Relaxed structures: P-4m2 AlGaAs2(100) [zincblende (110)] on Fd-3m Si(100)

2 cells of AlGaAs2(100) on 3 of Si(100), with [010] along [011]; the film is strained by +1.6% and −3.9% in the plane and +0.2% along its normal. The learned potential PET-MAD placed the film on the substrate, for up to three pairs of terminations. DFT then relaxed up to 6 Å on each side of the interface, with the rest of the substrate held and the rest of the film rigid, and the same atoms of each slab alone.

The interface (12 Al, 24 As, 12 Ga, 6 H and 51 Si atoms), relaxed in r2SCAN+rVV10:
105
Lattice="3.8403 0 0 0 11.5209 0 0 0 60.48" pbc="T T F"
H 1.923 1.66 6.667
H 1.923 5.5 6.667
H 1.923 9.34 6.667
H 1.915 3.691 7.817
H 1.915 7.531 7.817
H 1.915 11.371 7.817
Si 1.92 2.223 8.041
Si 1.92 6.063 8.041
Si 1.92 9.904 8.041
Si 3.839 1.896 9.332
Si 3.839 5.736 9.332
Si 3.839 9.576 9.332
Si 0 3.818 10.689
Si 0 7.658 10.689
Si 0 11.498 10.689
Si 1.92 0.002 12.045
Si 1.92 3.842 12.045
Si 1.92 7.683 12.045
Si 1.92 1.92 13.399
Si 1.92 5.76 13.399
Si 1.92 9.601 13.399
Si 0 1.92 14.757
Si 0 5.76 14.757
Si 0 9.601 14.757
Si 0 0 16.115
Si 0 3.84 16.115
Si 0 7.681 16.115
Si 1.92 0 17.472
Si 1.92 3.84 17.472
Si 1.92 7.681 17.472
Si 1.92 1.92 18.83
Si 1.92 5.76 18.83
Si 1.92 9.601 18.83
Si 0 1.92 20.188
Si 0 5.76 20.188
Si 0 9.601 20.188
Si 0 0 21.546
Si 0 3.84 21.546
Si 0 7.681 21.546
Si 1.92 0 22.903
Si 1.92 3.84 22.903
Si 1.92 7.681 22.903
Si 1.92 1.92 24.261
Si 1.92 5.76 24.261
Si 1.92 9.601 24.261
Si 3.823 1.949 25.618
Si 0.003 5.746 25.609
Si 0.017 9.569 25.644
Si 0.023 0.017 26.939
Si 3.667 3.866 27.008
Si 0.151 7.616 27.008
Si 1.95 0.09 28.293
Si 1.706 3.901 28.404
Si 2.108 7.581 28.399
Si 2.087 9.628 29.464
Si 1.994 1.94 29.73
Si 1.485 5.824 29.926
Al 0.16 2.526 31.34
Al 0.366 7.604 31.55
As 2.142 4.262 31.687
As 2.266 9.198 31.724
As 0.228 1.024 33.383
Ga 2.157 11.036 33.474
As 0.257 6.712 33.806
Ga 2.177 5.295 33.855
Al 0.245 2.29 35.546
As 2.163 9.708 35.567
As 2.167 3.752 35.685
Al 0.245 8.237 35.658
As 0.244 0.982 37.618
Ga 2.164 5.263 37.617
As 0.244 6.743 37.618
Ga 2.164 11.023 37.617
Al 0.245 2.38 39.62
As 2.166 3.846 39.62
Al 0.245 8.141 39.62
As 2.166 9.607 39.62
As 0.244 0.982 41.622
Ga 2.164 5.263 41.622
As 0.244 6.743 41.622
Ga 2.164 11.023 41.622
Al 0.245 2.38 43.624
As 2.166 3.846 43.624
Al 0.245 8.141 43.624
As 2.166 9.607 43.624
As 0.244 0.982 45.626
Ga 2.164 5.263 45.626
As 0.244 6.743 45.626
Ga 2.164 11.023 45.626
Al 0.245 2.38 47.628
As 2.166 3.846 47.628
Al 0.245 8.141 47.628
As 2.166 9.607 47.628
Ga 2.169 5.28 49.603
Ga 2.169 11.041 49.603
As 0.249 1.009 49.653
As 0.249 6.769 49.653
As 2.171 3.839 51.599
As 2.171 9.599 51.599
Al 0.251 2.364 51.736
Al 0.251 8.124 51.736
Ga 2.167 5.684 53.145
Ga 2.167 11.445 53.145
As 0.248 1.133 53.87
As 0.248 6.894 53.87

The strained slab of P-4m2 AlGaAs2(100) [zincblende (110)] alone (12 Al, 24 As and 12 Ga atoms), relaxed in r2SCAN+rVV10:
48
Lattice="3.8403 0 0 0 11.5209 0 0 0 35.84" pbc="T T F"
As 2.174 4.026 6.658
As 2.174 9.786 6.658
Al 0.254 2.794 7.357
Al 0.254 8.555 7.357
Ga 2.175 5.224 8.816
Ga 2.175 10.984 8.816
As 0.255 0.95 8.918
As 0.255 6.71 8.918
Al 0.255 2.374 10.928
As 2.175 3.863 10.888
Al 0.255 8.135 10.928
As 2.175 9.623 10.888
As 0.254 0.962 12.916
Ga 2.174 5.243 12.916
As 0.254 6.723 12.916
Ga 2.174 11.003 12.916
Al 0.255 2.361 14.918
As 2.176 3.826 14.918
Al 0.255 8.121 14.918
As 2.176 9.587 14.918
As 0.254 0.962 16.92
Ga 2.174 5.243 16.92
As 0.254 6.723 16.92
Ga 2.174 11.003 16.92
Al 0.255 2.361 18.922
As 2.176 3.826 18.922
Al 0.255 8.121 18.922
As 2.176 9.587 18.922
As 0.254 0.962 20.924
Ga 2.174 5.243 20.924
As 0.254 6.723 20.924
Ga 2.174 11.003 20.924
Al 0.255 2.361 22.926
As 2.176 3.826 22.926
Al 0.255 8.121 22.926
As 2.176 9.587 22.926
Ga 2.179 5.261 24.901
Ga 2.179 11.021 24.901
As 0.259 0.989 24.952
As 0.259 6.749 24.952
As 2.18 3.819 26.897
As 2.18 9.579 26.897
Al 0.261 2.344 27.034
Al 0.261 8.104 27.034
Ga 2.177 5.665 28.443
Ga 2.177 11.425 28.443
As 0.257 1.113 29.168
As 0.257 6.874 29.168

The interface (12 Al, 24 As, 12 Ga, 6 H and 51 Si atoms), relaxed in r2SCAN+rVV10:
105
Lattice="3.8403 0 0 0 11.5209 0 0 0 60.48" pbc="T T F"
H 1.923 1.66 6.669
H 1.923 5.5 6.669
H 1.923 9.34 6.669
H 1.915 3.691 7.819
H 1.915 7.531 7.819
H 1.915 11.371 7.819
Si 1.92 2.223 8.042
Si 1.92 6.063 8.042
Si 1.92 9.904 8.042
Si 3.839 1.896 9.334
Si 3.839 5.736 9.334
Si 3.839 9.576 9.334
Si 0 3.818 10.69
Si 0 7.658 10.69
Si 0 11.498 10.69
Si 1.92 0.002 12.046
Si 1.92 3.842 12.046
Si 1.92 7.683 12.046
Si 1.92 1.92 13.401
Si 1.92 5.76 13.401
Si 1.92 9.601 13.401
Si 0 1.92 14.758
Si 0 5.76 14.758
Si 0 9.601 14.758
Si 0 0 16.116
Si 0 3.84 16.116
Si 0 7.681 16.116
Si 1.92 0 17.474
Si 1.92 3.84 17.474
Si 1.92 7.681 17.474
Si 1.92 1.92 18.832
Si 1.92 5.76 18.832
Si 1.92 9.601 18.832
Si 0 1.92 20.189
Si 0 5.76 20.189
Si 0 9.601 20.189
Si 0 0 21.547
Si 0 3.84 21.547
Si 0 7.681 21.547
Si 1.92 0 22.905
Si 1.92 3.84 22.905
Si 1.92 7.681 22.905
Si 1.92 1.92 24.263
Si 1.92 5.76 24.263
Si 1.92 9.601 24.263
Si 0.016 1.893 25.65
Si 3.824 5.789 25.617
Si 0.003 9.587 25.609
Si 0.019 3.865 26.947
Si 3.668 7.705 27.006
Si 0.147 11.455 27.009
Si 1.945 3.938 28.303
Si 1.709 7.75 28.399
Si 2.102 11.434 28.395
Si 2.112 1.957 29.458
Si 1.992 5.798 29.738
Si 1.538 9.668 29.932
Ga 0.153 6.295 31.288
Ga 0.418 11.373 31.578
As 2.314 1.472 31.698
As 2.176 8.106 31.676
Al 2.183 3.317 33.434
As 0.251 4.837 33.366
As 0.294 10.511 33.847
Al 2.214 9.101 33.87
Ga 0.27 6.083 35.536
As 2.191 2.013 35.552
Ga 0.273 0.546 35.67
As 2.193 7.539 35.686
Al 2.191 3.316 37.61
As 0.272 4.782 37.609
Al 2.191 9.077 37.61
As 0.272 10.542 37.609
Ga 0.27 0.438 39.611
As 2.191 1.918 39.612
Ga 0.27 6.198 39.611
As 2.191 7.678 39.612
Al 2.191 3.316 41.614
As 0.272 4.782 41.614
Al 2.191 9.077 41.614
As 0.272 10.542 41.614
Ga 0.27 0.438 43.615
As 2.191 1.918 43.616
Ga 0.27 6.198 43.615
As 2.191 7.678 43.616
Al 2.191 3.316 45.618
As 0.272 4.782 45.618
Al 2.191 9.077 45.618
As 0.272 10.542 45.618
Ga 0.27 0.438 47.62
As 2.191 1.918 47.62
Ga 0.27 6.198 47.62
As 2.191 7.678 47.62
Al 2.192 3.331 49.608
As 0.272 4.812 49.638
Al 2.192 9.091 49.608
As 0.272 10.572 49.638
As 2.196 1.907 51.606
As 2.196 7.668 51.606
Ga 0.277 0.42 51.711
Ga 0.277 6.181 51.711
Al 2.189 3.745 53.176
Al 2.189 9.506 53.176
As 0.27 4.978 53.865
As 0.27 10.738 53.865

The strained slab of P-4m2 AlGaAs2(100) [zincblende (110)] alone (12 Al, 24 As and 12 Ga atoms), relaxed in r2SCAN+rVV10:
48
Lattice="3.8403 0 0 0 11.5209 0 0 0 35.84" pbc="T T F"
As 2.199 2.05 6.667
As 2.199 7.811 6.667
Ga 0.279 0.837 7.391
Ga 0.279 6.598 7.391
Al 2.2 3.276 8.806
Al 2.2 9.036 8.806
As 0.28 4.756 8.936
As 0.279 10.516 8.936
Ga 0.28 0.432 10.935
As 2.2 1.917 10.883
Ga 0.28 6.193 10.935
As 2.2 7.677 10.883
Al 2.199 3.3 12.911
As 0.279 4.766 12.911
Al 2.199 9.06 12.911
As 0.279 10.526 12.911
Ga 0.277 0.422 14.913
As 2.198 1.902 14.913
Ga 0.277 6.182 14.913
As 2.198 7.662 14.913
Al 2.199 3.3 16.915
As 0.279 4.766 16.915
Al 2.199 9.06 16.915
As 0.279 10.526 16.915
Ga 0.277 0.422 18.917
As 2.198 1.902 18.918
Ga 0.277 6.182 18.917
As 2.198 7.662 18.918
Al 2.199 3.3 20.919
As 0.279 4.766 20.919
Al 2.199 9.06 20.919
As 0.279 10.526 20.919
Ga 0.277 0.422 22.921
As 2.198 1.902 22.922
Ga 0.277 6.182 22.921
As 2.198 7.662 22.922
Al 2.199 3.315 24.909
As 0.279 4.796 24.939
Al 2.199 9.075 24.909
As 0.279 10.556 24.939
As 2.204 1.891 26.908
As 2.204 7.652 26.908
Ga 0.285 0.404 27.013
Ga 0.285 6.164 27.013
Al 2.196 3.729 28.478
Al 2.196 9.489 28.478
As 0.278 4.962 29.167
As 0.278 10.722 29.167
